Relaxed structures: Ta3Be on amorphous ZrO2

The learned potential PET-MAD made the oxide and the electrode by melting and quenching. DFT then relaxed the atoms toward forces of 0.1 eV/Å.

A periodic stack of oxide and electrode (Be20O84Ta58Zr42), relaxed in r2SCAN:
204
Lattice="10.5 0 0 0 10.5 0 0 0 25.4953" pbc="T T T"
Zr 1.815 2.559 0.116
Zr 1.812 8.178 0.102
Zr 9.437 0.451 0.308
Zr 7.204 2.982 0.501
Zr 9.483 5.626 0.479
O 3.101 4.111 0.635
O 0.469 9.608 0.632
O 0.707 6.614 0.803
O 3.415 6.642 0.912
O 5.634 9.639 1.037
O 2.956 1.139 1.09
O 0.494 4.069 1.12
O 6.097 7.065 1.165
O 0.354 1.571 1.467
O 5.737 4.393 1.523
O 2.894 9.085 1.514
O 5.705 1.771 1.568
O 8.411 4.311 1.716
O 8.294 9.533 1.691
O 8.28 1.599 1.841
Zr 2.019 5.286 1.963
O 8.801 6.778 2.065
Zr 4.513 8.007 2.155
Zr 1.645 0.1 2.333
Zr 6.763 0.16 2.563
Zr 7.022 5.835 2.701
Zr 9.893 2.772 2.896
Zr 5.156 3.164 3.211
O 0.401 9.128 3.191
O 3.398 4.469 3.282
Zr 9.028 8.375 3.31
O 2.39 6.864 3.435
O 3.634 1.862 3.607
O 5.106 6.67 3.55
O 5.244 9.436 3.571
O 0.56 4.348 3.677
O 0.91 1.635 3.834
O 6.748 4.274 4.014
O 2.631 9.924 4.016
O 6.1 1.421 4.154
O 7.509 7.188 4.159
O 7.785 9.793 4.316
O 9.01 1.919 4.687
Zr 2.322 3.142 4.732
Zr 1.66 8.295 4.717
Zr 4.188 0.391 4.904
O 10.137 7.351 4.942
Zr 3.667 5.857 5.04
Zr 6.042 8.192 5.209
O 4.488 3.816 5.311
Zr 0.336 5.317 5.647
O 3.848 8.113 5.553
Zr 7.466 0.879 5.855
Zr 0.206 1.239 5.851
O 2.511 1.262 5.923
O 0.259 9.542 5.903
O 5.602 6.193 6.016
O 1.892 6.625 6.043
O 8.774 4.958 6.132
O 5.726 10.173 6.139
O 0.639 3.23 6.15
Zr 6.782 4.462 6.228
Be 9.862 8.206 6.29
O 6.327 2.454 6.573
Ta 4.183 2.735 7.053
Be 3.61 8.314 7.108
Be 1.078 9.391 7.215
O 9.233 1.166 7.337
Be 2.485 0.782 7.438
Ta 8.791 6.261 7.704
Be 7.977 8.67 7.792
Ta 6.048 6.934 7.881
Ta 1.599 3.582 7.998
Ta 1.617 6.576 8.142
Ta 5.741 9.813 8.238
Be 8.159 0.473 8.362
Be 10.125 8.314 8.62
Ta 6.403 2.258 8.733
Ta 0.303 0.615 8.929
Ta 9.047 2.945 8.971
Ta 2.359 9.246 9.14
Ta 4.212 4.375 9.178
Ta 3.675 1.503 9.561
Ta 7.041 4.977 9.582
Ta 4.157 7.068 9.766
Be 8.589 9.618 9.773
Ta 9.995 5.722 10.014
Be 2.112 5.217 10.236
Ta 7.093 7.754 10.257
Ta 0.785 3.1 10.497
Be 1.793 7.211 10.639
Ta 6.442 0.42 10.876
Be 5.506 2.839 11.047
Ta 9.272 1.05 11.229
Ta 10.328 8.572 11.217
Ta 4.082 9.462 11.213
Ta 1.68 0.641 11.47
Ta 8.224 3.478 11.817
Ta 3.205 3.425 11.94
Be 4.29 1.261 12.017
Ta 5.747 5.118 12.006
Ta 8.435 6.241 12.363
Ta 3.359 6.274 12.386
Ta 0.741 5.627 12.465
Ta 7.99 9.214 12.513
Ta 5.648 7.878 12.696
Be 7.465 1.129 12.98
Ta 1.977 8.623 12.95
Ta 0.371 2.673 13.146
Be 5.422 10.456 13.299
Ta 10.266 0.063 13.749
Ta 5.569 2.549 13.822
Be 7.29 4.514 13.943
Ta 2.814 0.936 14.1
Ta 9.908 7.774 14.139
Ta 2.402 3.969 14.451
Ta 4.817 5.375 14.65
Ta 7.332 7.005 14.85
Ta 4.079 8.729 14.831
Ta 8.466 2.32 14.856
Ta 9.765 4.731 14.931
Ta 1.761 6.546 15.045
Ta 7.209 10.055 15.11
Be 4.936 0.537 15.428
Ta 1.21 9.217 15.65
Ta 0.838 1.942 16
Be 9.306 0.463 16.192
Ta 3.907 2.696 16.331
Be 9.131 8.87 16.328
Ta 6.96 4.59 16.378
Be 5.329 7.091 16.361
Ta 6.645 1.723 16.89
Ta 9.69 6.559 16.996
Ta 2.994 0.247 17.077
Ta 1.576 4.581 17.087
Ta 3.031 7.654 17.251
Ta 5.427 9.413 17.448
Ta 4.307 5.106 17.469
Ta 9.222 3.056 17.602
Be 0.194 10.305 17.604
Ta 7.263 7.522 17.706
Ta 8.356 10.048 18.345
O 7.854 1.523 18.587
O 10.09 6.716 18.945
O 2.939 0.683 19.091
Zr 1.666 2.353 19.109
O 2.187 7.665 19.121
O 1.642 4.565 19.289
O 4.607 5.005 19.462
O 10.209 2.447 19.592
O 8.45 4.034 19.559
O 7.01 6.92 19.648
O 5.121 10.007 19.562
Zr 6.613 4.925 19.663
Zr 3.088 9.299 19.927
Zr 10.219 4.94 19.966
Zr 2.971 6.016 20.126
Zr 4.891 1.536 20.206
O 8.625 9.173 20.294
O 3.318 2.752 20.382
Zr 10.408 8.15 20.406
Zr 6.48 8.721 20.435
O 6.375 2.949 20.513
Zr 8.341 2.074 20.579
O 1.169 9.714 20.606
O 4.216 7.734 21.07
O 7.034 0.389 21.208
O 1.198 6.679 21.18
O 9.231 6.462 21.444
O 0.154 4.14 21.758
O 2.811 4.966 21.917
O 6.551 5.251 21.87
O 3.326 10.044 21.877
O 9.549 1.044 22.011
O 1.45 1.839 22.01
O 4.835 2.015 22.205
O 8.215 3.142 22.396
Zr 3.046 3.017 22.479
Zr 8.432 9.876 22.478
O 7.194 8.165 22.562
O 10.248 8.968 22.582
Zr 1.323 10.444 22.604
Zr 6.213 3.406 22.843
Zr 1.106 5.637 22.918
Zr 8 6.187 22.951
Zr 3.911 8.369 23.084
Zr 10.107 2.716 23.189
O 4.489 4.227 23.725
O 2.365 7.003 23.846
O 1.432 3.719 23.903
O 9.762 5.273 23.956
O 5.172 9.696 24.041
O 2.425 9.466 24.122
O 3.222 1.808 24.232
O 5.223 7.113 24.215
O 0.458 1.093 24.33
O 6.117 2.005 24.542
O 8.081 10.037 24.491
O 6.936 4.596 24.593
O 8.207 7.083 24.868
O 8.915 2.417 24.96
Zr 6.673 8.432 25.05
Zr 4.635 0.802 25.265
Zr 4.794 5.346 25.332

A periodic stack of oxide and electrode (Be20O84Ta58Zr42), relaxed in r2SCAN:
204
Lattice="10.5 0 0 0 10.5 0 0 0 26.1641" pbc="T T T"
Zr 0.331 9.918 0.014
Zr 7.584 1.586 0.427
Zr 6.324 8.314 0.46
Zr 3.796 10.31 0.602
Zr 3.467 3.202 0.696
O 7.228 3.63 0.809
O 9.984 4.734 1.106
O 5.602 6.468 1.139
O 6.679 10.341 1.127
O 9.459 2.219 1.178
Zr 9.421 6.668 1.285
O 1.627 2.62 1.364
O 1.983 10.092 1.435
O 4.655 8.735 1.621
O 7.892 8.152 1.748
O 2.138 7.276 1.777
O 4.353 1.464 1.873
O 10.148 9.761 2.015
O 3.923 4.619 2.107
Zr 8.564 3.605 2.516
Zr 3.932 6.947 2.505
O 8.082 5.623 2.592
Zr 8.181 9.968 2.649
O 7.561 1.608 2.66
Zr 1.262 8.646 2.992
Zr 1.207 1.831 3.159
O 10.037 7.291 3.212
Zr 5.551 1.141 3.619
O 10.305 3.198 3.591
O 3.302 8.472 3.791
O 6.509 9.843 3.882
O 5.766 3.159 3.982
O 1.412 10.481 3.988
O 2.708 2.724 4.079
Zr 4.026 4.303 4.132
O 2.61 5.795 4.146
O 5.22 6.092 4.323
Zr 8.579 6.311 4.419
O 9.029 10.202 4.538
O 8.228 4.133 4.648
O 4.056 0.682 5.028
O 7.507 7.752 5.343
O 1.135 8.351 5.296
O 6.67 1.252 5.531
O 0.619 1.773 5.539
O 10.163 5.708 5.46
Zr 3.411 9.341 5.62
Zr 10.09 3.587 5.713
Zr 1.603 6.348 5.766
Zr 0.211 10.223 5.759
Zr 6.716 3.218 5.945
Zr 7.365 9.875 5.899
O 4.457 3.488 6.146
Zr 5.718 6.905 6.12
Zr 2.692 2.071 6.228
O 1.668 4.099 6.198
O 3.583 7.184 6.23
O 5.438 9.043 6.374
O 7.004 5.355 6.587
O 2.091 0.043 6.707
O 8.607 2.603 6.684
O 9.193 9.681 6.994
Be 4.443 3.359 7.696
Ta 1.562 4.375 8.244
Ta 3.393 7.183 8.251
Be 4.632 1.184 8.475
Ta 5.106 9.249 8.485
Ta 8.759 2.793 8.647
Ta 7.289 5.241 8.589
Be 9.787 5.054 8.738
Ta 2.365 10.297 8.719
Be 4.848 5.076 8.874
Ta 9.447 10.325 8.853
Be 7.538 8.453 9.109
Be 0.555 1.854 9.186
Ta 0.976 6.831 9.273
Ta 2.967 2.54 9.587
Ta 6.069 2.989 9.587
Ta 6.901 0.461 9.717
Ta 5.757 7.085 10.075
Ta 3.169 5.154 10.52
Ta 9.093 6.605 10.621
Ta 0.302 3.957 10.85
Ta 3.198 8.321 10.797
Ta 0.316 9.014 10.841
Be 5.808 4.983 10.984
Be 5.692 9.27 11
Ta 9.156 1.397 11.121
Ta 4.199 0.626 11.162
Ta 1.419 0.937 11.523
Ta 8.101 9.094 11.51
Ta 7.871 3.858 11.916
Ta 1.379 6.479 12.008
Ta 5.187 3.137 12.462
Be 9.668 5.305 12.649
Ta 2.469 3.225 12.676
Ta 7.12 6.593 12.708
Ta 6.75 0.626 12.771
Ta 4.198 6.059 12.884
Ta 2.18 9.163 13.151
Ta 5.069 8.775 13.257
Ta 9.827 10.393 13.424
Ta 10.019 2.797 13.58
Ta 9.877 7.639 13.619
Be 7.535 8.91 14.039
Be 1.459 1.052 14.088
Ta 4.073 1.1 14.077
Be 6.212 4.784 14.111
Ta 1.062 5.041 14.325
Ta 7.14 2.515 14.791
Ta 8.487 5.344 14.831
Be 8.097 0.284 15.084
Ta 4.065 4.116 15.076
Ta 2.724 7.036 15.185
Be 3.608 9.368 15.216
Ta 5.96 6.985 15.525
Ta 1.042 9.411 15.537
Ta 1.698 2.907 15.671
Ta 5.905 10.103 15.731
Be 10.438 6.503 16.017
Ta 10.116 1.244 16.225
Ta 8.881 8.688 16.196
Be 5.255 1.929 16.353
Ta 2.846 0.77 16.824
Ta 9.657 3.94 16.834
Ta 6.516 4.285 16.807
Be 4.323 5.7 16.893
Ta 1.941 5.278 17.317
Ta 4.078 8.153 17.415
Ta 7.529 1.179 17.498
Ta 8.458 6.274 17.724
Ta 1.101 7.882 17.757
Ta 3.949 3.371 17.875
Be 1.21 2.93 18.112
Ta 6.845 8.629 18.107
Ta 0.05 10.109 18.322
Ta 5.022 0.259 18.43
Be 2.541 9.68 18.801
Ta 5.546 5.934 18.953
O 1.407 6.341 19.115
Be 1.916 1.266 19.406
O 7.847 1.77 19.527
O 9.215 6.231 19.613
O 1.172 2.776 19.741
O 4.431 3.438 19.846
Zr 0.155 4.822 19.803
O 3.759 9.268 19.777
O 9.381 10.173 19.954
Zr 9.832 1.858 20.106
Zr 6.424 3.17 20.112
O 7.134 8.628 20.111
Zr 2.827 7.324 20.22
O 5.521 0.874 20.377
Zr 7.455 0.012 20.688
O 2.839 1.366 20.657
O 6.686 5.115 20.706
O 4.385 6.201 20.716
Zr 7.868 6.895 20.998
Zr 2.851 3.359 21.161
O 9.497 3.634 21.216
O 1.657 5 21.441
Zr 3.961 10.49 21.494
O 1.503 8.016 21.627
Zr 0.105 9.574 21.577
O 9.068 8.322 22.024
O 9.295 0.845 22.057
O 6.943 2.642 22.188
O 6.308 7.315 22.259
O 1.944 10.295 22.55
O 4.292 3.951 22.566
O 4.05 8.744 22.618
O 6.788 10.247 22.616
Zr 5.108 5.816 22.841
O 8.695 5.943 22.776
O 1.851 2.851 22.943
O 4.222 1.267 23.023
Zr 8.574 3.908 23.036
O 3.22 6.359 23.526
Zr 1.646 4.942 23.633
Zr 2.227 8.242 23.568
Zr 5.876 8.747 23.649
Zr 5.532 2.64 23.786
O 6.654 4.546 23.841
Zr 8.453 0.368 23.912
O 0.762 6.838 23.906
O 10.223 9.482 23.9
Zr 2.267 1.187 24.023
Zr 9.276 7.474 24.126
O 10.281 4.386 24.225
O 8.799 2.416 24.554
O 5.623 6.862 24.688
O 7.662 8.793 24.665
O 6.593 1.269 24.824
O 2.277 9.613 25.11
O 0.726 1.332 25.275
O 5 9.41 25.327
O 3.587 1.522 25.548
O 4.905 3.822 25.472
O 2.085 4.048 25.451
O 8.142 6.355 25.742
O 8.921 0.156 25.913
Zr 6.404 5.213 25.933
Zr 0.112 3.231 25.966
O 10.236 7.939 26.064

A periodic stack of oxide and electrode (Be20O84Ta58Zr42), relaxed in r2SCAN:
204
Lattice="10.5 0 0 0 10.5 0 0 0 25.8307" pbc="T T T"
O 0.068 1.258 0.132
Zr 8.289 9.29 0.133
O 3.898 2.962 0.166
Zr 1.45 5.717 0.168
Zr 3.535 8.819 0.167
O 2.338 0.008 0.344
Zr 1.859 2.399 0.429
O 6.419 2.122 0.607
O 4.689 7.186 1.003
O 6.387 4.823 1.147
O 2.117 7.38 1.189
O 8.393 0.595 1.289
O 7.78 7.006 1.295
O 1.869 4.178 1.492
O 6.657 9.234 1.521
O 10.35 6.016 1.588
O 9.688 8.96 1.602
Zr 8.511 5.039 1.741
O 9.124 2.99 1.928
Zr 5.081 3.428 1.911
O 4.547 1.161 1.996
Zr 10.412 0.409 2.133
Zr 6.471 0.649 2.219
O 1.649 1.622 2.329
O 3.816 9.118 2.407
O 4.067 5.112 2.636
Zr 0.511 7.678 2.635
Zr 3.916 7.15 2.984
O 1.257 9.583 2.962
Zr 7.478 8.151 3.133
Zr 3.059 0.354 3.156
O 6.386 2.543 3.332
Zr 2.331 4.29 3.596
O 3.722 2.789 3.739
O 8.285 4.789 3.682
O 1.946 6.538 3.731
O 5.829 7.048 3.709
O 7.422 10.157 3.754
O 9.886 1.027 3.91
O 9.364 7.647 3.896
Zr 9.238 3.063 4.117
O 0.495 3.809 4.058
O 5.004 0.338 4.866
O 2.394 0.279 5.094
Zr 5.278 2.489 5.148
O 3.817 7.836 5.272
O 7.261 8.21 5.329
O 2.982 4.939 5.493
Zr 0.468 0.459 5.809
O 5.644 4.56 5.849
Zr 6.983 10.262 5.81
Zr 5.793 6.854 5.902
O 0.895 8.576 5.88
O 7.061 1.922 6.021
O 9.867 2.325 6.027
Zr 1.943 6.657 6.044
Zr 9.291 7.768 6.035
O 9.111 9.909 6.148
O 10.429 6.038 6.166
Zr 3.751 9.72 6.385
O 3.824 2.338 6.637
O 7.764 6.242 6.788
Ta 3.855 4.379 7.272
O 5.558 0.17 7.434
Be 2.479 2.275 7.423
Ta 7.047 4.382 7.436
Be 1.233 8.896 7.423
Ta 9.785 2.703 7.905
Ta 10.069 5.509 8.083
Ta 7.188 1.483 8.234
Be 4.581 7.627 8.202
Ta 9.245 10.166 8.243
Be 1.441 3.988 8.258
Be 5.96 9.307 8.307
Ta 1.423 0.605 8.829
Ta 4.271 1.244 8.809
Ta 2.394 6.234 8.85
Ta 7.629 7.011 8.837
Be 5.684 3.18 9.231
Ta 10.417 7.963 9.241
Ta 5.272 5.567 9.37
Ta 7.886 4.284 9.945
Ta 3.192 8.927 9.929
Ta 3.109 3.578 9.955
Be 5.647 8.019 10.128
Be 9.762 1.29 10.272
Be 5.471 10.159 10.308
Ta 7.851 9.324 10.496
Ta 0.145 3.961 10.599
Ta 7.136 1.504 10.908
Be 1.392 1.759 11.117
Ta 0.662 9.698 11.252
Ta 1.358 6.512 11.41
Ta 9.197 6.906 11.395
Ta 3.818 0.941 11.672
Ta 3.95 6.516 11.742
Ta 5.326 3.581 11.754
Ta 6.543 6.228 11.773
Ta 2.216 3.726 12.519
Ta 5.782 9.098 12.477
Ta 8.268 4.169 12.647
Ta 10.014 2.154 12.775
Ta 2.869 8.683 12.883
Be 0.135 5.129 13.123
Ta 8.848 10.013 13.067
Ta 6.471 1.48 13.444
Ta 1.697 0.686 13.512
Be 4.374 5.06 13.635
Ta 0.263 7.888 13.759
Ta 7.899 7.206 13.925
Ta 3.953 2.708 14.192
Ta 2.256 5.955 14.49
Ta 6.51 4.505 14.589
Ta 4.826 7.417 14.615
Ta 4.216 10.442 14.672
Ta 8.4 2.548 15.147
Ta 1.109 3.192 15.172
Ta 6.939 9.713 15.208
Ta 10.206 0.434 15.279
Ta 9.468 5.194 15.426
Ta 2.081 8.9 15.814
Be 2.077 0.834 15.99
Ta 5.795 1.889 16.18
Ta 9.378 8.421 16.239
Be 0.792 6.71 16.334
Ta 4.41 4.617 16.375
Ta 6.786 6.667 16.451
Be 3.377 2.237 16.559
Be 4.929 9.028 16.743
Be 7.479 4.208 16.979
Ta 3.594 7.059 17.322
Ta 8.27 0.94 17.353
Ta 1.838 4.685 17.596
Be 1.666 2.082 17.679
Ta 9.907 3.179 17.669
Ta 0.386 10.399 17.828
Ta 7.217 8.88 17.875
Ta 9.122 6.151 17.95
Ta 3.22 0.126 18.134
Be 0.955 7.754 18.11
Be 3.67 2.8 18.447
O 8.095 2.459 18.801
O 7.337 0.099 19.093
Zr 6.032 1.73 19.116
O 4.154 7.057 19.348
O 2.281 5.008 19.581
Zr 4.434 5.063 19.574
O 0.851 7.469 19.603
O 0.144 10.175 19.84
O 4.801 0.24 19.936
O 4.336 2.938 19.913
O 10.21 3.595 19.939
O 7.166 8.266 19.898
Zr 8.103 3.947 20.139
O 8.995 5.929 20.068
Zr 5.058 8.675 20.122
Zr 0.693 1.746 20.272
O 2.41 0.41 20.435
Zr 0.608 5.573 20.486
Zr 8.687 9.941 20.511
O 6.409 5.283 20.736
Zr 1.636 8.958 20.799
O 6.585 2.5 21.123
O 9.304 1.335 21.213
Zr 3.849 1.498 21.401
Zr 7.644 6.929 21.441
O 9.3 8.3 21.541
O 3.517 8.618 21.539
O 2.088 2.615 21.555
O 4.003 5.355 21.862
O 1.446 7.106 22.068
O 5.897 7.883 22.067
O 7.337 10.23 22.056
O 8.163 4.011 22.279
O 0.621 4.602 22.374
O 0.861 9.784 22.53
Zr 5.859 4.226 22.575
Zr 7.867 1.65 22.679
O 4.867 0.532 22.906
Zr 3.488 7.011 22.941
O 8.826 6.404 22.995
O 4.234 3.006 23.06
Zr 2.268 3.75 23.296
Zr 10.4 7.811 23.304
Zr 6.03 9.402 23.587
Zr 9.558 4.563 23.762
O 9.331 2.372 23.915
O 6.572 2.715 23.925
O 6.056 5.519 23.987
O 2.239 1.738 24.194
O 2.786 5.595 24.316
O 4.656 7.879 24.386
O 2.139 8.542 24.432
Zr 1.169 10.427 24.472
O 7.534 0.342 24.574
O 0.063 6.305 24.676
O 7.222 8.11 24.716
O 9.934 9.247 24.682
Zr 5 1.714 24.78
O 0.953 3.834 24.937
O 4.962 10.231 25.299
O 8.619 4.306 25.558
Zr 6.187 6.544 25.742
Zr 8.468 2.231 25.794

A periodic stack of oxide and electrode (Be20O84Ta58Zr42), relaxed in r2SCAN:
204
Lattice="10.5 0 0 0 10.5 0 0 0 26.4397" pbc="T T T"
Zr 6.914 5.664 0.23
Zr 3.502 7.317 0.178
O 2.572 0.212 0.45
Zr 8.757 8.966 0.531
O 8.509 2.244 0.606
Zr 9.847 3.949 0.693
Zr 6.447 2.31 0.882
O 1.216 2.634 0.866
O 4.967 6.283 1.034
O 1.966 8.06 1.165
O 7.322 7.502 1.256
O 10.429 10.411 1.252
O 0.777 5.117 1.421
O 5.319 0.658 1.499
O 6.201 4.237 1.575
O 9.878 7.707 1.739
O 8.491 5.067 1.941
O 7.845 10.015 1.947
O 3.274 3.963 1.97
Zr 1.807 9.855 2.219
Zr 9.243 1.161 2.571
Zr 5.854 9.574 2.588
Zr 0.98 6.574 2.745
O 7.315 2.037 2.801
O 9.892 3.075 2.755
Zr 1.705 3.087 2.946
Zr 4.791 5.515 2.921
Zr 8.376 6.934 2.948
O 2.994 6.573 3.067
O 3.631 9.884 3.214
O 0.966 1.017 3.353
O 5.253 7.802 3.443
Zr 7.489 3.853 3.582
O 1.321 8.527 3.68
O 6.842 5.838 3.828
O 5.414 3.789 3.896
O 1.416 4.687 4.087
O 9.95 6.425 4.241
O 6.054 0.037 4.282
O 8.99 0.631 4.537
O 3.119 2.429 4.492
Zr 3.102 7.98 4.631
O 7.95 8.051 4.576
Zr 4.132 0.637 4.969
O 4.534 5.96 5.137
Zr 0.354 0.493 5.431
Zr 6.115 7.434 5.397
O 7.849 3.175 5.453
Zr 4.342 3.841 5.616
O 2.348 10.268 5.606
O 4.577 8.851 5.787
Zr 7.285 0.961 5.891
O 5.426 2.036 5.852
O 2.006 6.959 5.951
O 0.399 2.525 6.1
Zr 0.873 4.538 6.059
Zr 9.257 7.326 6.121
O 10.284 9.102 6.14
O 6.997 9.241 6.539
O 7.356 6.409 6.718
O 9.649 5.325 6.821
O 2.732 4.4 6.862
Be 2.638 0.103 7.109
O 5.611 4.013 7.308
Zr 7.815 3.95 7.443
Ta 5.227 9.566 7.679
Ta 2.381 6.801 7.923
Be 7.811 9.372 7.874
Ta 5.071 1.933 7.975
Ta 0.298 9.557 8.045
Ta 10.447 1.932 8.073
Be 2.272 4.068 8.386
Ta 6.983 6.818 8.713
Be 2.802 9.184 8.679
Ta 10.441 5.784 8.761
Ta 7.759 1.103 9.027
Ta 5.078 4.896 9.067
Ta 2.16 0.941 9.421
Ta 4.41 7.763 9.789
Ta 9.104 8.261 9.816
Be 6.729 8.991 9.879
Ta 5.125 0.264 10.134
Be 10.114 0.394 10.255
Ta 0.674 3.368 10.332
Ta 8.13 4.858 10.266
Ta 1.31 8.191 10.411
Ta 3.581 3.081 10.49
Ta 2.479 5.616 10.507
Ta 6.322 2.791 10.909
Be 3.118 9.672 11.179
Ta 10.319 6.009 11.629
Ta 5.088 5.725 11.75
Ta 7.728 10.417 11.67
Ta 9.137 2.43 11.959
Ta 7.763 7.28 12.024
Be 3.308 7.662 12.016
Ta 1.242 1.196 12.234
Ta 4.187 1.075 12.388
Ta 5.437 8.96 12.366
Ta 10.181 9.155 12.484
Be 4.875 3.418 12.935
Ta 2.162 3.898 12.956
Ta 7.235 4.415 13.013
Ta 1.599 6.811 13.637
Ta 2.537 9.627 13.675
Be 9.147 0.638 13.797
Ta 6.658 1.514 13.799
Be 6.099 6.959 13.752
Be 9.621 7.253 13.891
Ta 10.119 4.661 14.02
Be 4.07 7.645 14.022
Be 8.598 2.85 14.521
Ta 7.824 8.963 14.496
Ta 3.62 2.085 14.713
Ta 4.372 5.224 14.657
Ta 0.607 1.95 15.005
Ta 7.897 5.877 15.138
Ta 4.969 9.913 15.134
Ta 0.245 9.482 15.274
Ta 1.867 4.714 15.774
Ta 6.454 3.555 15.954
Ta 8.207 1.032 16.097
Ta 2.643 7.727 16.124
Ta 5.713 7.287 16.18
Ta 10.223 6.793 16.311
Ta 2.499 0.258 16.573
Be 4.053 3.441 16.589
Ta 9.671 3.814 16.754
Be 7.964 7.624 17.03
Be 9.061 9.344 17.009
Be 6.795 9.48 17.039
Ta 5.345 1.249 17.06
Ta 0.037 1.094 17.719
Ta 4.255 5.537 17.75
Ta 4.339 9.107 17.765
Be 7.638 2.704 18.031
Ta 2.041 3.002 17.976
Ta 7.543 5.284 17.998
Ta 0.85 8.825 18.05
Ta 1.503 6.025 18.285
Be 6.168 7.452 18.597
Ta 5.234 3.306 18.803
O 3.285 6.105 19.51
O 0.459 10.469 19.521
O 3.27 2.473 19.72
O 1.313 4.352 19.658
Zr 2.641 0.459 19.794
O 1.255 7.617 19.846
O 4.05 9.264 19.773
Zr 9.733 4.077 19.927
O 8.19 5.514 19.895
O 5.878 7.502 20.175
O 7.586 0.183 20.668
O 8.73 2.536 20.742
Zr 3.222 4.327 20.698
Zr 6.313 5.562 20.71
Zr 3.358 7.664 20.875
Zr 5.97 9.494 21.022
Zr 9.681 0.67 21.062
Zr 6.667 2.007 21.101
O 5.312 3.694 21.14
O 5.081 0.729 21.234
Zr 0.111 7.437 21.538
O 2.297 9.669 21.488
O 10.053 5.542 21.621
O 9.638 9.181 21.685
O 0.704 1.757 21.807
O 4.114 5.866 21.934
O 2.199 4.081 22.401
O 4.575 8.437 22.358
O 1.932 7.326 22.494
O 7.234 5.402 22.66
O 6.951 9.005 22.859
O 8.839 0.751 23.094
O 6.689 2.507 23.153
O 9.223 3.479 23.329
Zr 0.757 2.98 23.413
Zr 2.721 9.294 23.377
O 9.761 7.433 23.532
Zr 9.189 5.434 23.676
Zr 8.809 9.262 23.682
Zr 5.876 4.267 23.764
Zr 2.652 5.671 23.769
O 0.733 5 24.184
O 4.363 10.155 24.205
O 3.985 4.219 24.338
Zr 5.676 8.293 24.354
O 1.216 10.034 24.393
Zr 8.151 1.937 24.627
O 3.475 7.614 24.556
O 2.093 2.226 24.854
O 5.956 6.296 24.903
O 7.621 8.457 25.245
O 10.14 2.435 25.25
O 9.307 10.337 25.449
O 6.837 3.743 25.473
O 6.561 1.002 25.612
O 8.861 5.33 25.773
Zr 0.76 0.823 25.884
O 2.664 5.599 25.911
Zr 4.466 0.439 26.041
Zr 2.89 3.597 26.343
O 4.5 2.474 26.384
O 4.942 8.874 26.418
